Relaxed structures: Fd-3m NdPt2(111) on Fm-3m Au(111)

4 cells of NdPt2(111) on 13 of Au(111), with [1-10] along [3-41]; the film is strained by −4.2% and −4.2% in the plane and +4.3% along its normal. The learned potential PET-MAD placed the film on the substrate, for up to three pairs of terminations. DFT then relaxed up to 6 Å on each side of the interface, with the rest of the substrate held and the rest of the film rigid, and the same atoms of each slab alone.

The interface (65 Au, 24 Nd and 48 Pt atoms), relaxed in r2SCAN+rVV10:
137
Lattice="-2.9074 10.0714 0 -7.2684 -7.5535 0 0 0 38.4" pbc="T T F"
Au -7.267 -5.878 6.61
Au -5.813 -3.36 6.61
Au -7.267 -0.842 6.61
Au -4.359 -0.842 6.61
Au -1.452 -0.842 6.61
Au -8.721 1.676 6.61
Au -5.813 1.676 6.61
Au -2.906 1.676 6.61
Au -7.267 4.194 6.61
Au -4.359 4.194 6.61
Au -1.452 4.194 6.61
Au -5.813 6.711 6.61
Au -2.906 6.711 6.61
Au -5.814 -5.04 9.038
Au -7.268 -2.522 9.038
Au -4.361 -2.522 9.038
Au -8.722 -0.004 9.038
Au -5.814 -0.004 9.038
Au -2.907 -0.004 9.038
Au -7.268 2.514 9.038
Au -4.361 2.514 9.038
Au -1.454 2.514 9.038
Au -5.814 5.032 9.038
Au -2.907 5.032 9.038
Au -4.361 7.549 9.038
Au -2.907 10.067 9.038
Au -7.268 -4.196 11.409
Au -4.361 -4.196 11.409
Au -8.722 -1.679 11.409
Au -5.815 -1.679 11.409
Au -2.907 -1.679 11.409
Au -7.268 0.839 11.409
Au -4.361 0.839 11.409
Au -1.454 0.839 11.409
Au -8.722 3.357 11.409
Au -5.815 3.357 11.409
Au -2.907 3.357 11.409
Au -4.361 5.875 11.409
Au -2.907 8.393 11.409
Au -5.835 -3.338 13.748
Au -7.235 -0.87 13.781
Au -1.335 -0.897 13.768
Au -4.318 -0.811 13.775
Au -2.905 1.647 13.756
Au -8.684 1.694 13.753
Au -5.849 1.68 13.778
Au -1.545 4.141 13.766
Au -4.417 4.189 13.827
Au -7.243 4.322 13.762
Au -2.849 6.657 13.847
Au -5.778 6.781 13.836
Au -7.259 -5.871 13.87
Au -7.762 -2.537 16.139
Au -5.03 -1.99 16.139
Au -2.631 -0.373 16.126
Au -7.91 0.325 16.149
Au -4.486 1.697 16.146
Au -7.046 2.977 16.134
Au -5.887 -4.807 16.252
Au -1.62 2.388 16.279
Au -9.936 2.464 16.27
Au -3.236 4.69 16.34
Au -5.992 5.537 16.368
Au -3.87 7.491 16.367
Au -5.796 -0.001 18.046
Pt -6.344 -2.986 18.4
Pt -2.938 1.038 18.406
Pt -8.11 1.975 18.407
Pt -4.357 5.883 18.52
Nd -3.426 -2.042 18.661
Nd -8.77 -1.006 18.672
Nd -5.211 3.089 18.673
Nd -7.249 -5.862 18.774
Pt -6.127 -1.461 20.623
Pt -4.351 0.463 20.641
Pt -6.902 1.04 20.644
Pt -5.413 -3.987 20.725
Pt -7.95 -3.351 20.667
Pt -1.803 -0.171 20.657
Pt -9.451 1.657 20.717
Pt -2.527 2.348 20.716
Pt -7.645 3.557 20.661
Pt -3.229 4.861 20.748
Pt -4.023 7.364 20.74
Pt -5.793 5.423 20.753
Nd -3.639 -2.076 22.249
Nd -7.256 -5.875 22.292
Nd -8.682 -0.828 22.255
Nd -5.079 2.922 22.26
Pt -5.798 0.005 22.966
Pt -2.139 3.791 22.994
Pt -7.259 5.018 22.995
Pt -3.638 8.837 22.992
Nd -6.513 -2.922 23.574
Nd -2.904 0.855 23.572
Nd -7.977 2.095 23.574
Nd -4.345 5.887 23.582
Pt -5.795 -5.443 25.276
Pt -3.978 -3.555 25.276
Pt -2.161 -1.666 25.276
Pt -4.704 -1.035 25.274
Pt -7.249 -0.407 25.276
Pt -0.343 0.222 25.276
Pt -5.431 1.481 25.276
Pt -1.07 2.741 25.274
Pt -3.615 3.37 25.276
Pt -6.157 4 25.274
Pt -1.797 5.258 25.276
Pt -2.523 7.777 25.274
Nd -6.524 -2.921 27.002
Nd -2.89 0.856 27.002
Nd -7.977 2.115 27.002
Nd -4.343 5.891 27.002
Pt -7.253 -5.858 27.611
Pt -3.619 -2.081 27.611
Pt -8.707 -0.822 27.611
Pt -5.072 2.955 27.611
Nd -5.793 0.016 28.264
Nd -2.159 3.793 28.264
Nd -7.247 5.052 28.264
Nd -3.613 8.829 28.264
Pt -6.878 -4.386 30.026
Pt -5.062 -2.505 30.04
Pt -7.598 -1.873 30.012
Pt -3.243 -0.609 30.026
Pt -8.331 0.65 30.026
Pt -1.427 1.272 30.04
Pt -3.963 1.903 30.012
Pt -6.515 2.53 30.04
Pt -9.051 3.162 30.012
Pt -4.697 4.426 30.026
Pt -2.881 6.307 30.04
Pt -5.417 6.939 30.012
Nd -5.795 0.03 31.623
Nd -2.161 3.807 31.623
Nd -7.249 5.066 31.623
Nd -3.615 8.843 31.623

The strained slab of Fd-3m NdPt2(111) alone (24 Nd and 48 Pt atoms), relaxed in r2SCAN+rVV10:
72
Lattice="-2.9074 10.0714 0 -7.2684 -7.5535 0 0 0 26.88" pbc="T T F"
Pt -6.533 -2.934 6.887
Pt -2.901 0.844 6.887
Pt -7.987 2.103 6.887
Pt -4.353 5.88 6.887
Nd -7.256 -5.847 7.246
Nd -3.622 -2.071 7.246
Nd -8.71 -0.812 7.245
Nd -5.075 2.964 7.245
Pt -5.412 -3.933 9.168
Pt -7.965 -3.388 9.166
Pt -6.216 -1.447 9.157
Pt -1.774 -0.164 9.163
Pt -4.327 0.385 9.168
Pt -6.86 1.104 9.166
Pt -9.417 1.634 9.164
Pt -2.576 2.324 9.161
Pt -7.679 3.586 9.161
Pt -3.233 4.871 9.165
Pt -5.787 5.415 9.162
Pt -4.039 7.357 9.164
Nd -7.262 -5.874 10.76
Nd -3.627 -2.096 10.76
Nd -8.714 -0.838 10.76
Nd -5.08 2.941 10.76
Pt -5.804 0.012 11.439
Pt -2.17 3.789 11.439
Pt -7.258 5.048 11.439
Pt -3.624 8.824 11.439
Nd -6.531 -2.924 12.065
Nd -2.897 0.853 12.065
Nd -7.984 2.112 12.065
Nd -4.35 5.888 12.065
Pt -5.805 -5.445 13.741
Pt -3.987 -3.557 13.741
Pt -2.17 -1.668 13.741
Pt -4.713 -1.038 13.738
Pt -7.258 -0.409 13.741
Pt -0.352 0.22 13.741
Pt -5.44 1.479 13.741
Pt -1.079 2.739 13.738
Pt -3.624 3.367 13.741
Pt -6.167 3.998 13.738
Pt -1.806 5.255 13.741
Pt -2.532 7.775 13.738
Nd -6.533 -2.923 15.467
Nd -2.899 0.853 15.467
Nd -7.987 2.112 15.467
Nd -4.352 5.889 15.467
Pt -7.262 -5.86 16.076
Pt -3.628 -2.083 16.076
Pt -8.716 -0.824 16.076
Pt -5.082 2.953 16.076
Nd -5.803 0.014 16.729
Nd -2.168 3.791 16.729
Nd -7.256 5.05 16.729
Nd -3.622 8.826 16.729
Pt -6.887 -4.388 18.491
Pt -5.071 -2.507 18.504
Pt -7.607 -1.876 18.477
Pt -3.252 -0.611 18.491
Pt -8.34 0.647 18.491
Pt -1.437 1.269 18.504
Pt -3.972 1.901 18.477
Pt -6.524 2.528 18.504
Pt -9.06 3.16 18.477
Pt -4.706 4.424 18.491
Pt -2.89 6.305 18.504
Pt -5.426 6.937 18.477
Nd -5.804 0.028 20.087
Nd -2.17 3.805 20.087
Nd -7.258 5.064 20.087
Nd -3.624 8.84 20.087

The interface (65 Au, 24 Nd and 48 Pt atoms), relaxed in r2SCAN+rVV10:
137
Lattice="-2.9074 10.0714 0 -7.2684 -7.5535 0 0 0 38.4" pbc="T T F"
Au -7.267 -5.878 6.975
Au -5.813 -3.36 6.975
Au -7.267 -0.842 6.975
Au -4.359 -0.842 6.975
Au -1.452 -0.842 6.975
Au -8.721 1.676 6.975
Au -5.813 1.676 6.975
Au -2.906 1.676 6.975
Au -7.267 4.194 6.975
Au -4.359 4.194 6.975
Au -1.452 4.194 6.975
Au -5.813 6.711 6.975
Au -2.906 6.711 6.975
Au -5.814 -5.04 9.403
Au -7.268 -2.522 9.403
Au -4.361 -2.522 9.403
Au -8.722 -0.004 9.403
Au -5.814 -0.004 9.403
Au -2.907 -0.004 9.403
Au -7.268 2.514 9.403
Au -4.361 2.514 9.403
Au -1.454 2.514 9.403
Au -5.814 5.032 9.403
Au -2.907 5.032 9.403
Au -4.361 7.549 9.403
Au -2.907 10.067 9.403
Au -7.268 -4.196 11.774
Au -4.361 -4.196 11.774
Au -8.722 -1.679 11.774
Au -5.815 -1.679 11.774
Au -2.907 -1.679 11.774
Au -7.268 0.839 11.774
Au -4.361 0.839 11.774
Au -1.454 0.839 11.774
Au -8.722 3.357 11.774
Au -5.815 3.357 11.774
Au -2.907 3.357 11.774
Au -4.361 5.875 11.774
Au -2.907 8.393 11.774
Au -8.958 1.763 13.944
Au -2.801 1.571 14.032
Au -7.214 4.14 13.975
Au -7.282 -5.62 14.06
Au -7.081 -0.904 14.056
Au -5.359 -3.251 14.249
Au -5.733 1.665 14.203
Au -4.295 4.298 14.185
Au -5.442 7.181 14.172
Au -1.501 4.275 14.342
Au -2.73 6.775 14.604
Au -4.271 -0.661 15.003
Au -1.238 -0.616 15.149
Au -7.715 0.847 16.086
Au -8.78 3.493 16.145
Au -6.116 5.354 16.087
Au -6.989 -2.395 16.378
Au -3.966 2.275 16.36
Au -1.179 2.253 16.634
Au -4.419 7.41 17.179
Au -4.256 -2.416 17.261
Au -2.658 0.008 17.47
Au -6.4 3 17.462
Au -9.013 -0.948 17.562
Au -3.772 4.628 17.58
Au -5.987 -4.553 17.834
Nd -5.634 0.074 17.864
Nd -9.798 1.921 18.304
Nd -1.202 4.1 19.114
Nd -6.21 5.439 19.238
Pt -5.625 -2.504 19.747
Pt -1.765 1.195 19.738
Pt -3.452 6.435 19.73
Pt -7.167 2.304 19.893
Nd -4.233 2.847 20.137
Nd -2.752 -1.457 20.224
Nd -7.838 -0.383 20.487
Nd -6.277 -5.589 20.583
Pt -1.613 2.724 21.999
Pt -2.351 5.224 21.961
Pt -4.875 5.855 21.986
Pt -4.523 -3.628 22.077
Pt -7.059 -2.947 22.06
Pt -5.204 -1.091 22.071
Pt -3.402 0.81 22.145
Pt -6.636 3.931 22.077
Pt -3.087 7.756 22.106
Pt -0.857 0.21 22.207
Pt -5.955 1.407 22.21
Pt -8.498 2.056 22.251
Nd -2.69 -1.765 23.708
Nd -4.118 3.342 23.657
Nd -6.314 -5.471 23.844
Nd -7.786 -0.501 23.811
Pt -4.849 0.328 24.434
Pt -1.247 4.15 24.376
Pt -6.287 5.408 24.397
Pt -2.706 9.154 24.454
Nd -5.588 -2.566 25.002
Nd -1.954 1.211 25.002
Nd -7.042 2.469 25.002
Nd -3.407 6.246 25.002
Pt -7.404 -4.453 26.7
Pt -8.131 -1.937 26.702
Pt -3.769 -0.676 26.7
Pt -6.315 -0.048 26.702
Pt -8.857 0.582 26.7
Pt -4.497 1.84 26.702
Pt -9.585 3.099 26.702
Pt -2.681 3.728 26.702
Pt -5.223 4.359 26.7
Pt -7.769 4.987 26.702
Pt -5.95 6.876 26.702
Pt -4.134 8.764 26.702
Nd -5.589 -2.563 28.466
Nd -1.955 1.214 28.466
Nd -7.043 2.473 28.466
Nd -3.409 6.25 28.466
Pt -6.317 -5.501 28.997
Pt -2.682 -1.724 28.997
Pt -7.77 -0.465 28.997
Pt -4.136 3.312 28.997
Nd -4.863 0.373 30.022
Nd -1.229 4.15 30.022
Nd -6.316 5.409 30.022
Nd -2.682 9.186 30.022
Pt -5.945 -4.018 31.328
Pt -4.143 -2.147 31.327
Pt -6.666 -1.523 31.326
Pt -2.311 -0.241 31.328
Pt -7.399 1.018 31.328
Pt -0.508 1.63 31.327
Pt -3.031 2.254 31.326
Pt -5.596 2.889 31.327
Pt -8.119 3.513 31.326
Pt -3.765 4.794 31.328
Pt -1.962 6.665 31.327
Pt -4.485 7.289 31.326

The strained slab of Fd-3m NdPt2(111) alone (24 Nd and 48 Pt atoms), relaxed in r2SCAN+rVV10:
72
Lattice="-2.9074 10.0714 0 -7.2684 -7.5535 0 0 0 25.6" pbc="T T F"
Nd -8.41 -3.179 6.829
Nd -4.776 0.599 6.82
Nd -9.873 1.861 6.806
Nd -6.234 5.641 6.801
Pt -6.973 2.7 7.448
Pt -3.336 6.471 7.45
Pt -5.499 -2.342 7.452
Pt -1.874 1.429 7.453
Nd -6.22 -5.262 8.173
Nd -2.592 -1.484 8.176
Nd -7.682 -0.216 8.168
Nd -4.05 3.558 8.169
Pt -4.411 -3.376 9.8
Pt -6.959 -2.739 9.79
Pt -5.133 -0.852 9.778
Pt -0.763 0.411 9.797
Pt -3.315 1.031 9.805
Pt -5.853 1.662 9.778
Pt -8.4 2.3 9.815
Pt -1.504 2.931 9.768
Pt -6.576 4.187 9.772
Pt -2.228 5.444 9.792
Pt -4.774 6.084 9.809
Pt -2.947 7.97 9.765
Nd -6.229 -5.261 11.516
Nd -2.592 -1.485 11.517
Nd -7.681 -0.228 11.512
Nd -4.047 3.548 11.512
Pt -8.409 -3.16 12.119
Pt -4.778 0.619 12.12
Pt -9.865 1.874 12.122
Pt -6.23 5.651 12.123
Nd -5.5 -2.317 12.723
Nd -1.866 1.46 12.723
Nd -6.954 2.719 12.723
Nd -3.319 6.495 12.723
Pt -6.589 -6.724 14.423
Pt -4.773 -4.835 14.423
Pt -7.316 -4.204 14.42
Pt -2.955 -2.947 14.423
Pt -8.043 -1.688 14.423
Pt -1.139 -1.058 14.423
Pt -3.681 -0.427 14.42
Pt -6.227 0.201 14.423
Pt -8.769 0.832 14.42
Pt -4.409 2.089 14.423
Pt -2.593 3.978 14.423
Pt -5.135 4.608 14.42
Nd -5.501 -2.314 16.187
Nd -1.867 1.463 16.187
Nd -6.955 2.722 16.187
Nd -3.321 6.499 16.187
Pt -6.228 -5.252 16.718
Pt -2.594 -1.475 16.718
Pt -7.682 -0.216 16.718
Pt -4.048 3.561 16.718
Nd -8.409 -3.154 17.743
Nd -4.775 0.623 17.743
Nd -9.862 1.881 17.743
Nd -6.228 5.658 17.743
Pt -7.689 -5.675 19.048
Pt -5.857 -3.769 19.049
Pt -4.054 -1.898 19.048
Pt -6.577 -1.274 19.047
Pt -9.142 -0.639 19.048
Pt -2.223 0.008 19.049
Pt -7.311 1.267 19.049
Pt -2.943 2.503 19.047
Pt -5.508 3.138 19.048
Pt -8.031 3.762 19.047
Pt -3.677 5.043 19.049
Pt -4.397 7.538 19.047

The interface (65 Au, 24 Nd and 48 Pt atoms), relaxed in r2SCAN+rVV10:
137
Lattice="-2.9074 10.0714 0 -7.2684 -7.5535 0 0 0 40.32" pbc="T T F"
Au -7.267 -5.878 7.335
Au -5.813 -3.36 7.335
Au -7.267 -0.842 7.335
Au -4.359 -0.842 7.335
Au -1.452 -0.842 7.335
Au -8.721 1.676 7.335
Au -5.813 1.676 7.335
Au -2.906 1.676 7.335
Au -7.267 4.194 7.335
Au -4.359 4.194 7.335
Au -1.452 4.194 7.335
Au -5.813 6.711 7.335
Au -2.906 6.711 7.335
Au -5.814 -5.04 9.763
Au -7.268 -2.522 9.763
Au -4.361 -2.522 9.763
Au -8.722 -0.004 9.763
Au -5.814 -0.004 9.763
Au -2.907 -0.004 9.763
Au -7.268 2.514 9.763
Au -4.361 2.514 9.763
Au -1.454 2.514 9.763
Au -5.814 5.032 9.763
Au -2.907 5.032 9.763
Au -4.361 7.549 9.763
Au -2.907 10.067 9.763
Au -7.268 -4.196 12.134
Au -4.361 -4.196 12.134
Au -8.722 -1.679 12.134
Au -5.815 -1.679 12.134
Au -2.907 -1.679 12.134
Au -7.268 0.839 12.134
Au -4.361 0.839 12.134
Au -1.454 0.839 12.134
Au -8.722 3.357 12.134
Au -5.815 3.357 12.134
Au -2.907 3.357 12.134
Au -4.361 5.875 12.134
Au -2.907 8.393 12.134
Au -7.195 -0.793 14.426
Au -2.913 1.635 14.43
Au -5.867 6.77 14.41
Au -2.855 6.783 14.438
Au -1.41 4.146 14.462
Au -4.439 4.257 14.466
Au -7.28 -5.866 14.576
Au -5.847 -3.341 14.596
Au -1.422 -0.854 14.572
Au -8.7 1.695 14.579
Au -5.782 1.759 14.574
Au -7.279 4.225 14.566
Au -4.358 -0.812 14.714
Au -8.618 -1.569 16.599
Au -2.959 3.262 16.594
Au -4.441 6.075 16.62
Au -4.124 -2.822 16.926
Au -6.142 0.091 16.905
Au -2.757 0.3 16.937
Au -7.272 -7.532 16.991
Au -5.827 -5.064 16.989
Au -7.272 2.586 16.992
Au -6.649 -2.592 18.123
Au -4.607 2.129 18.4
Au -4.631 8.121 18.409
Au -2.884 5.076 18.597
Nd -8.784 0.5 18.8
Nd -1.068 2.382 18.789
Nd -6.202 4.818 18.837
Nd -4.472 -0.78 19.232
Pt -4.093 6.367 20.709
Pt -3.572 3.744 20.828
Pt -5.55 -5.148 20.851
Pt -6.315 -2.644 20.893
Pt -8.842 -2.006 20.937
Pt -7.884 2.386 20.935
Pt -3.747 -3.221 21.03
Pt -2.025 -1.255 21.044
Pt -0.191 0.637 20.998
Pt -2.784 1.256 21.024
Pt -5.324 1.815 21.019
Pt -7.037 -0.142 21.069
Nd -0.927 3.124 22.413
Nd -5.994 4.347 22.437
Nd -2.393 8.104 22.435
Nd -4.568 -0.706 22.668
Pt -5.32 -3.628 23.241
Pt -3.165 5.211 23.165
Pt -1.665 0.18 23.278
Pt -6.755 1.44 23.274
Nd -8.935 3.526 23.825
Nd -7.518 -1.537 23.87
Nd -3.838 2.303 23.85
Nd -5.271 7.287 23.856
Pt -6.756 -4.022 25.532
Pt -4.938 -2.134 25.532
Pt -3.122 -0.245 25.532
Pt -5.665 0.385 25.529
Pt -8.21 1.014 25.532
Pt -1.304 1.643 25.532
Pt -6.392 2.902 25.532
Pt -2.03 4.162 25.529
Pt -4.576 4.79 25.532
Pt -7.118 5.421 25.529
Pt -2.758 6.678 25.532
Pt -3.484 9.198 25.529
Nd -7.485 -1.5 27.251
Nd -3.851 2.277 27.251
Nd -8.939 3.536 27.251
Nd -5.304 7.312 27.251
Pt -4.577 -0.661 27.863
Pt -0.943 3.116 27.863
Pt -6.031 4.374 27.863
Pt -2.397 8.151 27.863
Nd -5.305 -3.6 28.609
Nd -1.671 0.176 28.609
Nd -6.758 1.435 28.609
Nd -3.124 5.212 28.609
Pt -7.113 -5.477 30.199
Pt -7.861 -2.967 30.205
Pt -3.479 -1.701 30.199
Pt -6.026 -1.094 30.193
Pt -8.566 -0.442 30.199
Pt -4.227 0.81 30.205
Pt -9.315 2.069 30.205
Pt -2.392 2.683 30.193
Pt -4.932 3.335 30.199
Pt -7.48 3.942 30.193
Pt -5.681 5.846 30.205
Pt -3.846 7.718 30.193
Nd -5.303 -3.586 32.283
Nd -1.669 0.191 32.283
Nd -6.756 1.45 32.283
Nd -3.122 5.227 32.283
Pt -7.475 -1.485 32.48
Pt -3.84 2.292 32.48
Pt -8.928 3.551 32.48
Pt -5.294 7.328 32.48

The strained slab of Fd-3m NdPt2(111) alone (24 Nd and 48 Pt atoms), relaxed in r2SCAN+rVV10:
72
Lattice="-2.9074 10.0714 0 -7.2684 -7.5535 0 0 0 26.88" pbc="T T F"
Nd -4.614 -0.606 6.917
Nd -0.979 3.171 6.918
Nd -6.067 4.429 6.917
Nd -2.431 8.207 6.917
Pt -5.888 -4.98 8.522
Pt -3.819 -3.308 8.512
Pt -6.3 -2.353 8.506
Pt -2.255 -1.202 8.52
Pt -7.341 0.056 8.52
Pt -0.186 0.469 8.511
Pt -2.667 1.424 8.508
Pt -5.273 1.729 8.51
Pt -7.755 2.682 8.506
Pt -3.708 3.834 8.52
Pt -1.639 5.505 8.512
Pt -4.119 6.461 8.506
Nd -4.617 -0.604 10.233
Nd -0.982 3.173 10.235
Nd -6.07 4.431 10.233
Nd -2.436 8.208 10.233
Pt -5.34 -3.535 10.837
Pt -1.705 0.241 10.836
Pt -6.793 1.5 10.836
Pt -3.16 5.277 10.836
Nd -7.518 -1.437 11.472
Nd -3.884 2.34 11.472
Nd -8.972 3.599 11.472
Nd -5.338 7.375 11.472
Pt -5.7 0.451 13.149
Pt -2.066 4.228 13.149
Pt -7.154 5.487 13.149
Pt -3.52 9.264 13.149
Pt -6.792 -3.956 13.152
Pt -4.974 -2.068 13.152
Pt -3.158 -0.179 13.152
Pt -8.245 1.08 13.152
Pt -1.34 1.709 13.152
Pt -6.427 2.968 13.152
Pt -4.611 4.856 13.152
Pt -2.793 6.744 13.152
Nd -7.521 -1.434 14.871
Nd -3.886 2.343 14.871
Nd -8.974 3.601 14.871
Nd -5.34 7.378 14.871
Pt -4.613 -0.595 15.483
Pt -0.979 3.181 15.483
Pt -6.067 4.44 15.483
Pt -2.432 8.217 15.483
Nd -5.34 -3.534 16.229
Nd -1.706 0.242 16.229
Nd -6.794 1.501 16.229
Nd -3.16 5.278 16.229
Pt -7.148 -5.412 17.819
Pt -7.897 -2.901 17.826
Pt -3.514 -1.635 17.819
Pt -6.062 -1.028 17.813
Pt -8.602 -0.376 17.819
Pt -4.263 0.876 17.826
Pt -9.351 2.135 17.826
Pt -2.428 2.749 17.813
Pt -4.968 3.401 17.819
Pt -7.516 4.008 17.813
Pt -5.716 5.912 17.826
Pt -3.881 7.784 17.813
Nd -5.339 -3.52 19.903
Nd -1.704 0.257 19.903
Nd -6.792 1.516 19.903
Nd -3.158 5.293 19.903
Pt -7.51 -1.419 20.101
Pt -3.876 2.358 20.101
Pt -8.964 3.617 20.101
Pt -5.33 7.394 20.101
